Relaxed structures from a DFT study of these cases:
- solid Ta(C8H5F3NO)(OiPr)4 (C8H5F3NO has SMILES [O-]C(=Cc1ccccn1)C(F)(F)F); molecular crystal, 4 formula units per primitive cell, hypothetical packing copied from the Nb analogue
- gaseous Ta(C8H5F3NO)(OiPr)4 (C8H5F3NO has SMILES [O-]C(=Cc1ccccn1)C(F)(F)F); 4 formula units per primitive cell, hypothetical packing copied from the Nb analogue

They can include metastable forms, forms that only their symmetry keeps from distorting, and reference structures, such as a clean host or a free molecule. Many lattices were held, and may come from another functional.

The crystal (TaC20H33NO5F3), relaxed in rev-vdW-DF2 with the lattice free:
{"group": "P2_1/c", "cell": {"a": 8.116, "b": 18.983, "c": 17.4, "beta": 116.21}, "sites": [["C", "4e", 0.0351, 0.1678, 0.867], ["C", "4e", 0.0358, 0.062, 0.7829], ["C", "4e", 0.0781, 0.5461, 0.2193], ["C", "4e", 0.1037, 0.0641, 0.3011], ["C", "4e", 0.1192, 0.1237, 0.8334], ["C", "4e", 0.1442, 0.2261, 0.9279], ["C", "4e", 0.1482, 0.0165, 0.7622], ["C", "4e", 0.15, 0.0995, 0.5606], ["C", "4e", 0.2076, 0.7097, 0.8528], ["C", "4e", 0.2084, 0.017, 0.2804], ["C", "4e", 0.2268, 0.7109, 0.3461], ["C", "4e", 0.2344, 0.5754, 0.4997], ["C", "4e", 0.2379, 0.2177, 0.2119], ["C", "4e", 0.2524, 0.528, 0.5738], ["C", "4e", 0.2613, 0.6859, 0.9444], ["C", "4e", 0.322, 0.5046, 0.0417], ["C", "4e", 0.3274, 0.0449, 0.0699], ["C", "4e", 0.3374, 0.0689, 0.5795], ["C", "4e", 0.4387, 0.6845, 0.1835], ["C", "4e", 0.4411, 0.2329, 0.2433], ["F", "4e", 0.0714, 0.2087, 0.3958], ["F", "4e", 0.1394, 0.2201, 0.0053], ["F", "4e", 0.3242, 0.2282, 0.9439], ["H", "4e", 0.0633, 0.1033, 0.491], ["H", "4e", 0.0639, 0.6942, 0.8119], ["H", "4e", 0.0802, 0.0657, 0.5886], ["H", "4e", 0.1156, 0.5222, 0.573], ["H", "4e", 0.135, 0.6826, 0.3667], ["H", "4e", 0.1438, 0.5513, 0.4375], ["H", "4e", 0.1549, 0.2469, 0.6589], ["H", "4e", 0.1645, 0.1134, 0.3332], ["H", "4e", 0.1645, 0.581, 0.2026], ["H", "4e", 0.1646, 0.1526, 0.5882], ["H", "4e", 0.1766, 0.7128, 0.9706], ["H", "4e", 0.1777, 0.6269, 0.5047], ["H", "4e", 0.1913, 0.6959, 0.2796], ["H", "4e", 0.1976, 0.225, 0.2641], ["H", "4e", 0.2064, 0.163, 0.1884], ["H", "4e", 0.2367, 0.0721, 0.0101], ["H", "4e", 0.2397, 0.5029, 0.9716], ["H", "4e", 0.2423, 0.6287, 0.9468], ["H", "4e", 0.2539, 0.5406, 0.0685], ["H", "4e", 0.2631, 0.1331, 0.8487], ["H", "4e", 0.2909, 0.0315, 0.781], ["H", "4e", 0.2929, 0.6991, 0.1586], ["H", "4e", 0.3386, 0.0775, 0.1244], ["H", "4e", 0.3518, 0.0281, 0.2964], ["H", "4e", 0.369, 0.6943, 0.3875], ["H", "4e", 0.3706, 0.5839, 0.5015], ["H", "4e", 0.4063, 0.6988, 0.9852], ["H", "4e", 0.4092, 0.1044, 0.5534], ["H", "4e", 0.4558, 0.6293, 0.206], ["H", "4e", 0.4579, 0.5263, 0.0553], ["H", "4e", 0.465, 0.0403, 0.0723], ["H", "4e", 0.4772, 0.2269, 0.1894], ["H", "4e", 0.4779, 0.688, 0.1305], ["N", "4e", 0.1452, 0.5458, 0.7418], ["O", "4e", 0.1353, 0.6666, 0.6447], ["O", "4e", 0.3204, 0.6746, 0.8211], ["O", "4e", 0.3714, 0.5607, 0.6525], ["O", "4e", 0.4447, 0.0655, 0.6704], ["O", "4e", 0.4762, 0.1951, 0.7715], ["Ta", "4e", 0.3737, 0.6223, 0.7408]]}

A free molecule (20 C, 3 F, 33 H, 1 N, 5 O and 1 Ta atoms), relaxed in rev-vdW-DF2:
63
pbc="F F F"
H -3.319 3.284 -3.441
H -1.256 2.144 -4.376
H -3.706 3.196 -0.978
H -3.079 2.591 1.166
H 0.228 0.91 -2.799
H 2.764 -2.884 -1.332
H 3.001 -2.239 -2.979
H 2.215 -3.83 -2.747
H -0.659 -1.457 -3.554
H 0.969 -1.344 -4.286
H 0.17 -2.932 -4.118
H -2.442 -2.093 -1.838
H -3.807 -2.636 -0.822
H -2.204 -3.409 -0.653
H -2.383 -1.157 2.386
H -2.212 -2.855 1.859
H -3.793 -2.032 1.724
H 0.883 -0.616 3.696
H 2.616 -1.052 3.722
H 1.4 -2.176 4.4
H 2.31 -3.702 1.028
H 2.304 -4.029 2.783
H 3.478 -2.869 2.094
H 2.056 2.624 2.192
H 2.612 4.201 1.559
H 3.6 2.732 1.297
H 1.952 3.277 -2.079
H 3.535 3.117 -1.268
H 2.552 4.593 -1.03
H 0.279 -2.717 -1.62
H -2.857 -0.48 0.017
H 0.421 -2.496 2.115
H 0.798 3.228 0.132
F -1.65 0.756 4.018
F -0.67 2.71 3.83
F -2.831 2.526 3.475
O -0.202 0.989 1.656
O 1.138 -0.84 -1.659
O -0.936 -1.198 0.162
O 1.664 -1.126 1.218
O 1.777 1.442 -0.165
C -2.626 2.748 -2.789
C -1.491 2.118 -3.312
C -2.847 2.693 -1.427
C -2.181 2.065 0.845
C -0.659 1.434 -2.44
C -1.952 2.003 -0.574
C -1.324 1.621 1.814
N -0.88 1.341 -1.108
C -1.63 1.908 3.281
C 2.317 -2.814 -2.335
C 0.32 -1.953 -3.637
C -2.721 -2.454 -0.837
C -2.703 -1.894 1.636
C 1.595 -1.448 3.598
C 2.446 -3.248 2.021
C 2.571 3.119 1.356
C 2.508 3.5 -1.156
C 0.96 -2.125 -2.264
C -2.333 -1.433 0.23
C 1.455 -2.111 2.234
C 1.837 2.847 0.047
Ta 0.621 -0.071 0.031

A free molecule (20 C, 3 F, 33 H, 1 N, 5 O and 1 Ta atoms), relaxed in rev-vdW-DF2:
63
pbc="F F F"
H -4.068 2.344 3.592
H -2.998 3.826 1.836
H -3.15 0.047 3.921
H -1.646 -1.647 3.417
H -1.147 2.878 0.461
H -0.123 0.316 -3.549
H 0.401 1.986 -3.913
H -1.168 1.384 -4.527
H -2.179 3.599 -1.627
H -0.852 3.963 -2.766
H -2.409 3.326 -3.372
H -3.19 -0.918 0.34
H -3.74 -2.426 -0.439
H -3.441 -0.966 -1.428
H -0.424 -3.15 -2.128
H -1.747 -2.238 -2.914
H -2.109 -3.715 -1.972
H 3.6 -2.301 -0.925
H 2.842 -3.382 -2.132
H 1.922 -2.854 -0.691
H 2.778 0.063 -3.766
H 3.348 -1.614 -4.008
H 4.116 -0.576 -2.771
H 0.778 2.488 3.203
H 2.255 2.056 4.107
H 1.232 0.77 3.41
H 4.16 0.913 1.013
H 3.248 -0.165 2.107
H 4.312 1.106 2.785
H -1.981 1.161 -2.152
H -1.309 -2.566 0.11
H 1.206 -1.573 -2.714
H 2.831 2.872 1.828
F 0.718 -3.802 1.608
F 1.786 -2.775 3.23
F -0.255 -3.522 3.557
O 0.821 -1.042 1.263
O -0.212 1.808 -1.324
O -0.816 -0.821 -0.859
O 1.91 -0.261 -1.294
O 1.62 1.58 0.831
C -3.241 1.983 2.977
C -2.657 2.805 2.006
C -2.74 0.708 3.155
C -1.123 -1.065 2.66
C -1.625 2.285 1.241
C -1.665 0.236 2.364
C 0.033 -1.58 2.146
N -1.146 1.029 1.379
C 0.56 -2.921 2.644
C -0.468 1.352 -3.677
C -1.679 3.269 -2.55
C -3.09 -1.545 -0.558
C -1.468 -2.821 -2.022
C 2.659 -2.541 -1.444
C 3.161 -0.833 -3.255
C 1.624 1.786 3.246
C 3.615 0.864 1.968
C -1.147 1.848 -2.405
C -1.639 -1.971 -0.765
C 2.163 -1.323 -2.214
C 2.444 1.842 1.958
Ta 0.509 0.421 -0.2
